Relaxed crystal structures

Ba3SrCu2Se4 (P6322), relaxed in r2SCAN:
{"group": "P6_322", "cell": {"a": 9.89, "c": 6.893}, "sites": [["Ba", "6g", 0.6234, 0, 0], ["Sr", "2b", 0, 0, 0.25], ["Cu", "4f", "1/3", "2/3", 0.5869], ["Se", "2c", "1/3", "2/3", 0.25], ["Se", "6g", 0.262, 0, 0]]}

Ba3SrCu2Se4 (P21/m), relaxed in r2SCAN:
{"group": "P2_1/m", "cell": {"a": 4.574, "b": 4.736, "c": 113.422, "beta": 91.56}, "sites": [["Cu", "2e", 0.1766, 0.25, 0.0097], ["Cu", "2e", 0.1469, 0.75, 0.0083], ["Cu", "4f", 0.653, 0.0016, 0.0091], ["Cu", "2e", 0.4721, 0.25, 0.0306], ["Cu", "2e", 0.4644, 0.75, 0.0265], ["Cu", "4f", -0.0308, -0.0004, 0.0265], ["Ba", "2e", -0.053, 0.75, 0.053], ["Se", "2e", 0.4481, 0.25, 0.0529], ["Ba", "2e", 0.468, 0.25, 0.0822], ["Se", "2e", -0.032, 0.75, 0.0823], ["Ba", "2e", -0.012, 0.75, 0.1116], ["Se", "2e", 0.4879, 0.25, 0.1116], ["Ba", "2e", 0.508, 0.25, 0.141], ["Se", "2e", 0.0081, 0.75, 0.141], ["Ba", "2e", 0.028, 0.75, 0.1704], ["Se", "2e", 0.528, 0.25, 0.1704], ["Ba", "2e", 0.5479, 0.25, 0.1998], ["Se", "2e", 0.0479, 0.75, 0.1998], ["Ba", "2e", 0.0677, 0.75, 0.2292], ["Se", "2e", 0.5677, 0.25, 0.2292], ["Ba", "2e", 0.5875, 0.25, 0.2586], ["Se", "2e", 0.0875, 0.75, 0.2586], ["Ba", "2e", 0.1073, 0.75, 0.288], ["Se", "2e", 0.6073, 0.25, 0.288], ["Ba", "2e", 0.6271, 0.25, 0.3174], ["Se", "2e", 0.1271, 0.75, 0.3174], ["Ba", "2e", 0.1469, 0.75, 0.3468], ["Se", "2e", 0.6468, 0.25, 0.3467], ["Ba", "2e", 0.6665, 0.25, 0.3761], ["Se", "2e", 0.1666, 0.75, 0.3764], ["Sr", "2e", 0.1855, 0.75, 0.4045], ["Se", "2e", 0.6856, 0.25, 0.4047], ["Sr", "2e", 0.704, 0.25, 0.4319], ["Se", "2e", 0.204, 0.75, 0.4318], ["Sr", "2e", 0.2224, 0.75, 0.4591], ["Se", "2e", 0.7224, 0.25, 0.4591], ["Sr", "2e", 0.7408, 0.25, 0.4864], ["Se", "2e", 0.2408, 0.75, 0.4864]]}

Ba3SrCu2Se4 (P3), relaxed in r2SCAN:
{"group": "P3", "cell": {"a": 4.558, "c": 134.333}, "sites": [["Cu", "3d", 0.3435, -0.0012, 0], ["Cu", "3d", 0.6711, -0.0005, 0.0149], ["Cu", "1a", 0, 0, 0.0299], ["Cu", "1b", "1/3", "2/3", 0.0297], ["Cu", "1c", "2/3", "1/3", 0.0297], ["Cu", "3d", 0.3344, 0.0008, 0.0447], ["Cu", "3d", 0.6686, 0.0025, 0.0594], ["Cu", "1b", "1/3", "2/3", 0.0737], ["Se", "1a", 0, 0, 0.0784], ["Ba", "1c", "2/3", "1/3", 0.0932], ["Se", "1b", "1/3", "2/3", 0.1078], ["Ba", "1a", 0, 0, 0.1225], ["Se", "1c", "2/3", "1/3", 0.1372], ["Ba", "1b", "1/3", "2/3", 0.1518], ["Se", "1a", 0, 0, 0.1665], ["Ba", "1c", "2/3", "1/3", 0.1812], ["Se", "1b", "1/3", "2/3", 0.1959], ["Ba", "1a", 0, 0, 0.2105], ["Se", "1c", "2/3", "1/3", 0.2252], ["Ba", "1b", "1/3", "2/3", 0.2399], ["Se", "1a", 0, 0, 0.2546], ["Ba", "1c", "2/3", "1/3", 0.2692], ["Se", "1b", "1/3", "2/3", 0.2839], ["Ba", "1a", 0, 0, 0.2986], ["Se", "1c", "2/3", "1/3", 0.3133], ["Ba", "1b", "1/3", "2/3", 0.3279], ["Se", "1a", 0, 0, 0.3426], ["Ba", "1c", "2/3", "1/3", 0.3573], ["Se", "1b", "1/3", "2/3", 0.372], ["Ba", "1a", 0, 0, 0.3867], ["Se", "1c", "2/3", "1/3", 0.4013], ["Ba", "1b", "1/3", "2/3", 0.416], ["Se", "1a", 0, 0, 0.4307], ["Sr", "1c", "2/3", "1/3", 0.4439], ["Se", "1b", "1/3", "2/3", 0.4571], ["Sr", "1a", 0, 0, 0.4702], ["Se", "1c", "2/3", "1/3", 0.4835], ["Sr", "1b", "1/3", "2/3", 0.4966], ["Se", "1a", 0, 0, 0.5098], ["Sr", "1c", "2/3", "1/3", 0.523], ["Se", "1b", "1/3", "2/3", 0.5362], ["Sr", "1a", 0, 0, 0.5494], ["Se", "1c", "2/3", "1/3", 0.5626], ["Sr", "1b", "1/3", "2/3", 0.5758], ["Se", "1a", 0, 0, 0.589], ["Sr", "1c", "2/3", "1/3", 0.6021], ["Se", "1b", "1/3", "2/3", 0.6153], ["Sr", "1a", 0, 0, 0.6285], ["Se", "1c", "2/3", "1/3", 0.6417], ["Ba", "1b", "1/3", "2/3", 0.6564], ["Se", "1a", 0, 0, 0.6711], ["Ba", "1c", "2/3", "1/3", 0.6857], ["Se", "1b", "1/3", "2/3", 0.7004], ["Ba", "1a", 0, 0, 0.7151], ["Se", "1c", "2/3", "1/3", 0.7297], ["Ba", "1b", "1/3", "2/3", 0.7444], ["Se", "1a", 0, 0, 0.7591], ["Ba", "1c", "2/3", "1/3", 0.7737], ["Se", "1b", "1/3", "2/3", 0.7884], ["Ba", "1a", 0, 0, 0.8031], ["Se", "1c", "2/3", "1/3", 0.8178], ["Ba", "1b", "1/3", "2/3", 0.8324], ["Se", "1a", 0, 0, 0.8471], ["Ba", "1c", "2/3", "1/3", 0.8618], ["Se", "1b", "1/3", "2/3", 0.8765], ["Ba", "1a", 0, 0, 0.8911], ["Se", "1c", "2/3", "1/3", 0.9058], ["Ba", "1b", "1/3", "2/3", 0.9204], ["Se", "1a", 0, 0, 0.9352], ["Ba", "1c", "2/3", "1/3", 0.9498], ["Se", "1b", "1/3", "2/3", 0.9646], ["Ba", "1a", 0, 0, 0.9791]]}

Ba3SrCu2Se4 (I-42m), relaxed in r2SCAN:
{"group": "I-42m", "cell": {"a": 19.528, "c": 13.026}, "sites": [["Cu", "8i", 0.0482, 0.0482, -0.0717], ["Cu", "8i", 0.0446, 0.0446, 0.2024], ["Cu", "16j", 0.1359, 0.044, 0.068], ["Ba", "8i", 0.2473, 0.2473, 0.1227], ["Ba", "8i", 0.4165, 0.4165, 0.128], ["Ba", "16j", 0.2516, -0.0821, 0.1245], ["Ba", "16j", 0.4174, -0.2491, 0.1278], ["Sr", "16j", 0.4187, 0.0813, 0.1242], ["Se", "8i", 0.2491, 0.2491, -0.1272], ["Se", "8i", 0.4173, 0.4173, -0.125], ["Se", "16j", 0.2532, 0.082, 0.1229], ["Se", "16j", 0.42, -0.0796, 0.1254], ["Se", "16j", 0.4156, 0.2456, 0.1248]]}

Ba3SrCu2Se4 (P1), relaxed in r2SCAN:
{"group": "P1", "cell": {"a": 4.574, "b": 4.573, "c": 134.381, "alpha": 90.09, "beta": 90.07, "gamma": 120.05}, "sites": [["Cu", "1a", 0.3333, 0.6667, 0.9919], ["Cu", "1a", 0.6687, 0.3322, 0.9919], ["Cu", "1a", 0.3272, 0.0003, 0.0059], ["Cu", "1a", 0.001, 0.3265, 0.0059], ["Cu", "1a", 0.6759, 0.6749, 0.0059], ["Cu", "1a", 0.6673, 0.0016, 0.0208], ["Cu", "1a", 0.0018, 0.6667, 0.0208], ["Cu", "1a", 0.3353, 0.3346, 0.0207], ["Cu", "1a", 0.0025, 0.0028, 0.0356], ["Cu", "1a", 0.335, 0.6654, 0.0356], ["Cu", "1a", 0.6653, 0.3342, 0.0356], ["Cu", "1a", 0.3359, 0.0036, 0.0504], ["Cu", "1a", 0.0043, 0.3384, 0.0504], ["Cu", "1a", 0.6629, 0.6619, 0.0504], ["Cu", "1a", 0.6601, 0.0054, 0.0646], ["Cu", "1a", 0.0045, 0.66, 0.0648], ["Se", "1a", -0.0735, -0.0667, 0.0784], ["Ba", "1a", 0.5928, 0.2609, 0.0922], ["Se", "1a", 0.2589, 0.5946, 0.1068], ["Ba", "1a", -0.0729, -0.071, 0.1214], ["Se", "1a", 0.5949, 0.2635, 0.1361], ["Ba", "1a", 0.2628, 0.598, 0.1507], ["Se", "1a", -0.0693, -0.0676, 0.1654], ["Ba", "1a", 0.5986, 0.2669, 0.18], ["Se", "1a", 0.2665, 0.6013, 0.1946], ["Ba", "1a", -0.0656, -0.0643, 0.2092], ["Se", "1a", 0.6023, 0.2702, 0.2239], ["Ba", "1a", 0.2701, 0.6046, 0.2385], ["Se", "1a", -0.0621, -0.061, 0.2531], ["Ba", "1a", 0.6058, 0.2734, 0.2677], ["Se", "1a", 0.2736, 0.6077, 0.2824], ["Ba", "1a", -0.0586, -0.0579, 0.297], ["Se", "1a", 0.6092, 0.2765, 0.3117], ["Ba", "1a", 0.277, 0.6108, 0.3263], ["Se", "1a", -0.0552, -0.0548, 0.3409], ["Ba", "1a", 0.6126, 0.2795, 0.3555], ["Se", "1a", 0.2804, 0.6139, 0.3702], ["Ba", "1a", -0.0518, -0.0518, 0.3848], ["Se", "1a", 0.6159, 0.2825, 0.3994], ["Ba", "1a", 0.2837, 0.6168, 0.4141], ["Se", "1a", -0.0486, -0.0489, 0.4287], ["Sr", "1a", 0.619, 0.2854, 0.4418], ["Se", "1a", 0.2867, 0.6197, 0.455], ["Sr", "1a", -0.0457, -0.046, 0.4681], ["Se", "1a", 0.6221, 0.2884, 0.4813], ["Sr", "1a", 0.2897, 0.6228, 0.4944], ["Se", "1a", -0.0425, -0.0428, 0.5076], ["Sr", "1a", 0.6252, 0.2916, 0.5207], ["Se", "1a", 0.293, 0.6261, 0.5339], ["Sr", "1a", -0.0393, -0.0395, 0.547], ["Se", "1a", 0.6286, 0.295, 0.5602], ["Sr", "1a", 0.2963, 0.6295, 0.5733], ["Se", "1a", -0.0358, -0.036, 0.5865], ["Sr", "1a", 0.6319, 0.2985, 0.5996], ["Se", "1a", 0.2998, 0.633, 0.6128], ["Sr", "1a", -0.0324, -0.0325, 0.6259], ["Se", "1a", 0.6355, 0.3019, 0.6391], ["Ba", "1a", 0.3034, 0.6365, 0.6537], ["Se", "1a", -0.0286, -0.029, 0.6683], ["Ba", "1a", 0.6394, 0.3055, 0.6829], ["Se", "1a", 0.3074, 0.64, 0.6976], ["Ba", "1a", -0.0247, -0.0254, 0.7122], ["Se", "1a", 0.6433, 0.3091, 0.7268], ["Ba", "1a", 0.3113, 0.6436, 0.7414], ["Se", "1a", -0.0208, -0.0219, 0.7561], ["Ba", "1a", 0.6472, 0.3126, 0.7707], ["Se", "1a", 0.3152, 0.6471, 0.7853], ["Ba", "1a", -0.0169, -0.0183, 0.7999], ["Se", "1a", 0.6511, 0.3162, 0.8146], ["Ba", "1a", 0.3191, 0.6507, 0.8292], ["Se", "1a", -0.013, -0.0148, 0.8438], ["Ba", "1a", 0.655, 0.3197, 0.8584], ["Se", "1a", 0.323, 0.6542, 0.8731], ["Ba", "1a", -0.0091, -0.0113, 0.8877], ["Se", "1a", 0.6589, 0.3232, 0.9024], ["Ba", "1a", 0.3269, 0.6578, 0.917], ["Se", "1a", -0.0052, -0.0077, 0.9316], ["Ba", "1a", 0.6627, 0.3269, 0.9462], ["Se", "1a", 0.3308, 0.6613, 0.9609], ["Ba", "1a", -0.0017, -0.0036, 0.9755]]}

Ba3SrCu2Se4 (P1), relaxed in r2SCAN:
{"group": "P1", "cell": {"a": 4.595, "b": 4.679, "c": 131.168, "alpha": 89.62, "beta": 91.46, "gamma": 119.39}, "sites": [["Cu", "1a", 0.9624, 0, 0.9247], ["Cu", "1a", 0.8882, 0.4681, 0.9289], ["Cu", "1a", 0.4325, -0.06, 0.9334], ["Cu", "1a", 0.4134, 0.5337, 0.9215], ["Cu", "1a", 0.8902, -0.1494, 0.943], ["Cu", "1a", 0.8054, 0.3147, 0.9477], ["Cu", "1a", 0.3535, -0.2209, 0.9522], ["Cu", "1a", 0.3392, 0.3884, 0.939], ["Cu", "1a", 1.2693, 0.2396, 0.9571], ["Cu", "1a", 0.82, 0.7037, 0.9617], ["Cu", "1a", 0.738, 0.1663, 0.9662], ["Cu", "1a", 0.2882, 0.6278, 0.9707], ["Cu", "1a", 1.2172, 0.0945, 0.9755], ["Cu", "1a", 0.7712, 0.5556, 0.9803], ["Cu", "1a", 0.6915, 0.0221, 0.984], ["Cu", "1a", 0.2223, 0.4848, 0.9889], ["Se", "1a", -0.2756, -0.2672, -0.0009], ["Ba", "1a", 0.4024, 0.0765, 0.0129], ["Se", "1a", 0.0807, 0.4167, 0.0277], ["Ba", "1a", -0.2383, -0.2428, 0.0424], ["Se", "1a", 0.4426, 0.0977, 0.0572], ["Ba", "1a", 0.1236, 0.4383, 0.072], ["Se", "1a", -0.1955, -0.2212, 0.0867], ["Ba", "1a", 0.4855, 0.1194, 0.1015], ["Se", "1a", 0.1664, 0.4599, 0.1163], ["Ba", "1a", -0.1526, -0.1996, 0.1311], ["Se", "1a", 0.5283, 0.1409, 0.1458], ["Ba", "1a", 0.2093, 0.4815, 0.1606], ["Se", "1a", -0.1098, -0.178, 0.1754], ["Ba", "1a", 0.5711, 0.1625, 0.1901], ["Se", "1a", 0.252, 0.503, 0.2049], ["Ba", "1a", -0.067, -0.1565, 0.2197], ["Se", "1a", 0.6139, 0.184, 0.2345], ["Ba", "1a", 0.2948, 0.5245, 0.2492], ["Se", "1a", -0.0243, -0.1349, 0.264], ["Ba", "1a", 0.6566, 0.2056, 0.2788], ["Se", "1a", 0.3374, 0.5461, 0.2936], ["Ba", "1a", 0.0183, -0.1134, 0.3083], ["Se", "1a", 0.6992, 0.2271, 0.3231], ["Ba", "1a", 0.38, 0.5675, 0.3379], ["Se", "1a", 0.0608, -0.0922, 0.3526], ["Sr", "1a", 0.7389, 0.245, 0.3659], ["Se", "1a", 0.4169, 0.5818, 0.3792], ["Sr", "1a", 0.0949, -0.0814, 0.3924], ["Se", "1a", 0.7728, 0.2553, 0.4057], ["Sr", "1a", 0.4507, 0.5921, 0.419], ["Se", "1a", 0.1286, -0.0712, 0.4323], ["Sr", "1a", 0.8065, 0.2655, 0.4455], ["Se", "1a", 0.4845, 0.6023, 0.4588], ["Sr", "1a", 0.1623, -0.0611, 0.4721], ["Se", "1a", 0.8403, 0.2757, 0.4854], ["Sr", "1a", 0.5182, 0.6124, 0.4986], ["Se", "1a", 0.1962, -0.0509, 0.5119], ["Sr", "1a", 0.8742, 0.2859, 0.5252], ["Se", "1a", 0.5522, 0.6226, 0.5385], ["Sr", "1a", 0.2303, -0.0405, 0.5517], ["Se", "1a", 0.9085, 0.2966, 0.565], ["Ba", "1a", 0.5895, 0.6368, 0.5798], ["Se", "1a", 0.2704, -0.0228, 0.5946], ["Ba", "1a", 0.9514, 0.3178, 0.6093], ["Se", "1a", 0.6324, 0.6583, 0.6241], ["Ba", "1a", 0.3135, -0.0012, 0.6389], ["Se", "1a", 0.9945, 0.3394, 0.6537], ["Ba", "1a", 0.6755, 0.6799, 0.6684], ["Se", "1a", 0.3566, 0.0204, 0.6832], ["Ba", "1a", 0.0376, 0.361, 0.698], ["Se", "1a", 0.7186, 0.7015, 0.7128], ["Ba", "1a", 0.3997, 0.042, 0.7275], ["Se", "1a", 0.0807, 0.3826, 0.7423], ["Ba", "1a", 0.7618, 0.7231, 0.7571], ["Se", "1a", 0.4428, 0.0636, 0.7719], ["Ba", "1a", 0.1239, 0.4042, 0.7866], ["Se", "1a", 0.8049, 0.7448, 0.8014], ["Ba", "1a", 0.486, 0.0853, 0.8162], ["Se", "1a", 0.1671, 0.4259, 0.831], ["Ba", "1a", 0.8481, 0.7664, 0.8457], ["Se", "1a", 0.5292, 0.107, 0.8605], ["Ba", "1a", 0.2102, 0.4477, 0.8753], ["Se", "1a", 0.8912, 0.7879, 0.8901], ["Ba", "1a", 0.5715, 0.131, 0.9048]]}

Ba3SrCu2Se4 (P1), no spin, relaxed in r2SCAN:
{"group": "P1", "cell": {"a": 4.597, "b": 4.682, "c": 131.143, "alpha": 89.61, "beta": 91.48, "gamma": 119.38}, "sites": [["Cu", "1a", 0.9624, 0, 0.9247], ["Cu", "1a", 0.8873, 0.4676, 0.9289], ["Cu", "1a", 0.4327, -0.0595, 0.9333], ["Cu", "1a", 0.4119, 0.5334, 0.9214], ["Cu", "1a", 0.8912, -0.1489, 0.943], ["Cu", "1a", 0.8066, 0.3154, 0.9477], ["Cu", "1a", 0.3546, -0.2197, 0.9521], ["Cu", "1a", 0.34, 0.3891, 0.939], ["Cu", "1a", 1.2704, 0.2405, 0.9571], ["Cu", "1a", 0.8212, 0.7048, 0.9616], ["Cu", "1a", 0.7396, 0.1676, 0.9661], ["Cu", "1a", 0.2896, 0.6293, 0.9707], ["Cu", "1a", 1.2187, 0.0959, 0.9755], ["Cu", "1a", 0.7723, 0.5571, 0.9802], ["Cu", "1a", 0.6935, 0.0239, 0.984], ["Cu", "1a", 0.2239, 0.4872, 0.9889], ["Se", "1a", -0.2736, -0.2657, -0.001], ["Ba", "1a", 0.4046, 0.0783, 0.0128], ["Se", "1a", 0.0831, 0.4186, 0.0276], ["Ba", "1a", -0.2359, -0.2409, 0.0423], ["Se", "1a", 0.4451, 0.0997, 0.0571], ["Ba", "1a", 0.1261, 0.4403, 0.0719], ["Se", "1a", -0.1928, -0.2191, 0.0866], ["Ba", "1a", 0.4883, 0.1215, 0.1014], ["Se", "1a", 0.1693, 0.462, 0.1162], ["Ba", "1a", -0.1496, -0.1974, 0.1309], ["Se", "1a", 0.5315, 0.1431, 0.1457], ["Ba", "1a", 0.2126, 0.4837, 0.1605], ["Se", "1a", -0.1063, -0.1758, 0.1752], ["Ba", "1a", 0.5747, 0.1647, 0.19], ["Se", "1a", 0.2558, 0.5052, 0.2048], ["Ba", "1a", -0.0631, -0.1543, 0.2195], ["Se", "1a", 0.618, 0.1862, 0.2343], ["Ba", "1a", 0.2991, 0.5268, 0.249], ["Se", "1a", -0.0198, -0.1328, 0.2638], ["Ba", "1a", 0.6613, 0.2077, 0.2785], ["Se", "1a", 0.3424, 0.5482, 0.2933], ["Ba", "1a", 0.0235, -0.1113, 0.3081], ["Se", "1a", 0.7046, 0.2292, 0.3228], ["Ba", "1a", 0.3857, 0.5696, 0.3376], ["Se", "1a", 0.0666, -0.0902, 0.3524], ["Sr", "1a", 0.745, 0.2469, 0.3656], ["Se", "1a", 0.4232, 0.5836, 0.3789], ["Sr", "1a", 0.1013, -0.0797, 0.3921], ["Se", "1a", 0.7795, 0.257, 0.4054], ["Sr", "1a", 0.4576, 0.5937, 0.4187], ["Se", "1a", 0.1357, -0.0697, 0.432], ["Sr", "1a", 0.8139, 0.2669, 0.4452], ["Se", "1a", 0.492, 0.6035, 0.4585], ["Sr", "1a", 0.1701, -0.0598, 0.4718], ["Se", "1a", 0.8482, 0.2768, 0.4851], ["Sr", "1a", 0.5264, 0.6134, 0.4983], ["Se", "1a", 0.2045, -0.05, 0.5116], ["Sr", "1a", 0.8826, 0.2868, 0.5249], ["Se", "1a", 0.5609, 0.6237, 0.5382], ["Ba", "1a", 0.2418, -0.0361, 0.553], ["Se", "1a", 0.9229, 0.3042, 0.5678], ["Ba", "1a", 0.6039, 0.6447, 0.5825], ["Se", "1a", 0.285, -0.0149, 0.5973], ["Ba", "1a", 0.9661, 0.3256, 0.6121], ["Se", "1a", 0.6471, 0.666, 0.6269], ["Ba", "1a", 0.3282, 0.0065, 0.6416], ["Se", "1a", 1.0092, 0.3469, 0.6564], ["Ba", "1a", 0.6903, 0.6874, 0.6712], ["Se", "1a", 0.3714, 0.0279, 0.686], ["Ba", "1a", 0.0524, 0.3684, 0.7007], ["Se", "1a", 0.7335, 0.7089, 0.7155], ["Ba", "1a", 0.4146, 0.0494, 0.7303], ["Se", "1a", 0.0956, 0.3899, 0.7451], ["Ba", "1a", 0.7767, 0.7305, 0.7598], ["Se", "1a", 0.4577, 0.071, 0.7746], ["Ba", "1a", 0.1388, 0.4116, 0.7894], ["Se", "1a", 0.8199, 0.7521, 0.8042], ["Ba", "1a", 0.501, 0.0927, 0.8189], ["Se", "1a", 0.182, 0.4333, 0.8337], ["Ba", "1a", 0.8631, 0.7739, 0.8485], ["Se", "1a", 0.5442, 0.1145, 0.8633], ["Ba", "1a", 0.2252, 0.4552, 0.878], ["Se", "1a", 0.906, 0.7952, 0.8928], ["Sr", "1a", 0.5846, 0.1363, 0.9062]]}

Ba3SrCu2Se4 (P-1), relaxed in r2SCAN:
{"group": "P-1", "cell": {"a": 4.594, "b": 4.675, "c": 113.605, "alpha": 89.2, "beta": 89.98, "gamma": 90.07}, "sites": [["Cu", "2i", 0.3412, 0.8141, 0.0047], ["Cu", "2i", 0.1566, 0.3099, 0.0047], ["Cu", "2i", 0.8446, 0.9345, 0.0146], ["Cu", "2i", 0.6553, 0.4356, 0.014], ["Cu", "2i", 0.3407, 0.0597, 0.024], ["Cu", "2i", 0.1667, 0.5603, 0.0237], ["Cu", "2i", 0.8294, 0.1864, 0.0329], ["Cu", "2i", 0.6716, 0.6796, 0.0327], ["Ba", "2i", 0.2502, 0.9026, 0.053], ["Se", "2i", 0.7544, 0.4028, 0.0529], ["Ba", "2i", 0.7536, 0.3924, 0.0824], ["Se", "2i", 0.2539, 0.8924, 0.0825], ["Ba", "2i", 0.2538, 0.8817, 0.1118], ["Se", "2i", 0.7539, 0.3816, 0.1118], ["Ba", "2i", 0.7538, 0.3716, 0.1412], ["Se", "2i", 0.2538, 0.8716, 0.1412], ["Ba", "2i", 0.2536, 0.8615, 0.1706], ["Se", "2i", 0.7536, 0.3615, 0.1705], ["Ba", "2i", 0.7532, 0.3514, 0.1999], ["Se", "2i", 0.2532, 0.8514, 0.1999], ["Ba", "2i", 0.2529, 0.8414, 0.2293], ["Se", "2i", 0.7529, 0.3414, 0.2293], ["Ba", "2i", 0.7527, 0.3314, 0.2587], ["Se", "2i", 0.2527, 0.8314, 0.2587], ["Ba", "2i", 0.2524, 0.8214, 0.2881], ["Se", "2i", 0.7524, 0.3214, 0.2881], ["Ba", "2i", 0.752, 0.3114, 0.3175], ["Se", "2i", 0.252, 0.8114, 0.3175], ["Ba", "2i", 0.2517, 0.8014, 0.3469], ["Se", "2i", 0.7517, 0.3015, 0.3468], ["Ba", "2i", 0.7515, 0.2915, 0.3762], ["Se", "2i", 0.2514, 0.7913, 0.3765], ["Sr", "2i", 0.2511, 0.7819, 0.4045], ["Se", "2i", 0.7511, 0.2818, 0.4047], ["Sr", "2i", 0.7508, 0.2726, 0.4319], ["Se", "2i", 0.2508, 0.7726, 0.4318], ["Sr", "2i", 0.2504, 0.7635, 0.4591], ["Se", "2i", 0.7504, 0.2635, 0.4591], ["Sr", "2i", 0.7501, 0.2545, 0.4864], ["Se", "2i", 0.2501, 0.7545, 0.4864]]}

Ba3SrCu2Se4 (P21), relaxed in r2SCAN:
{"group": "P2_1", "cell": {"a": 4.687, "b": 4.583, "c": 56.887, "beta": 92.12}, "sites": [["Ba", "2a", 0.0807, 0.0004, 0.123], ["Ba", "2a", 0.1332, 0.0003, 0.2401], ["Ba", "2a", 0.186, 0.0003, 0.3575], ["Ba", "2a", 0.2877, 0.0003, 0.5839], ["Ba", "2a", 0.3404, 0.0003, 0.7013], ["Ba", "2a", 0.3932, 0.0004, 0.8188], ["Sr", "2a", 0.2377, 1.0003, 0.4725], ["Sr", "2a", 0.445, 0.0008, 0.9342], ["Cu", "2a", 0.0602, 0.0864, 0.9895], ["Cu", "2a", 0.1922, 0.5806, 0.9727], ["Cu", "2a", 0.3075, 0.9388, 0.0275], ["Cu", "2a", 0.4424, 0.4239, 0.0092], ["Se", "2a", 0.0578, 0.0009, 0.0662], ["Se", "2a", 0.1069, 0.0003, 0.1815], ["Se", "2a", 0.1596, 0.0003, 0.2988], ["Se", "2a", 0.2126, 0.0003, 0.4166], ["Se", "2a", 0.2621, 0.0004, 0.5269], ["Se", "2a", 0.3141, 0.0003, 0.6427], ["Se", "2a", 0.3668, 0.0003, 0.7601], ["Se", "2a", 0.4197, 0.0003, 0.8779]]}
